Relaxed structures from a DFT study of gaseous SiMe3(OtBu); name: (tert-butoxy)trimethylsilane

They can include metastable forms and fragments. An ion may have rearranged or come apart. Learned potentials proposed many of the starting structures.

The neutral form of SiMe3(OtBu) (7 C, 18 H, 1 O and 1 Si atoms, singlet), relaxed in ωB97X-D3(BJ):
27
pbc="F F F"
Si -0.246 1.325 0.129
C 0.731 2.715 0.896
H 0.799 2.587 1.988
H 1.756 2.742 0.495
H 0.258 3.69 0.695
C -0.34 1.57 -1.726
H -0.927 0.785 -2.227
H 0.664 1.59 -2.18
H -0.826 2.535 -1.945
C -1.983 1.33 0.828
H -1.971 1.102 1.906
H -2.64 0.6 0.331
H -2.434 2.328 0.7
C 1.142 -2.232 1.227
C 0.511 -1.397 0.111
C 1.319 -1.544 -1.182
C -0.943 -1.825 -0.109
O 0.582 -0.039 0.55
H 0.574 -2.106 2.162
H 1.154 -3.301 0.963
H 2.176 -1.901 1.406
H 2.348 -1.188 -1.024
H 0.869 -0.955 -1.995
H 1.358 -2.597 -1.501
H -1.413 -1.236 -0.912
H -0.991 -2.887 -0.399
H -1.528 -1.69 0.813

The cation of SiMe3(OtBu) (7 C, 18 H, 1 O and 1 Si atoms, charge +1, doublet), relaxed in ωB97X-D3(BJ):
27
pbc="F F F"
Si -0.388 1.278 0.208
C 1.533 1.814 1.07
H 1.436 1.438 2.094
H 2.215 1.273 0.406
H 1.445 2.899 0.924
C -0.193 1.859 -1.527
H -1.133 1.653 -2.067
H 0.627 1.36 -2.061
H -0.026 2.947 -1.547
C -1.498 2.223 1.33
H -1.408 1.885 2.372
H -2.535 2.039 0.999
H -1.304 3.304 1.269
C 1.483 -1.476 -0.48
C 0.007 -1.54 -0.102
C -0.893 -1.696 -1.323
C -0.26 -2.622 0.937
O -0.353 -0.274 0.561
H 2.11 -1.319 0.411
H 1.787 -2.428 -0.939
H 1.679 -0.679 -1.215
H -0.69 -0.921 -2.078
H -1.953 -1.651 -1.033
H -0.71 -2.673 -1.794
H -1.319 -2.623 1.232
H -0.014 -3.609 0.52
H 0.356 -2.46 1.834
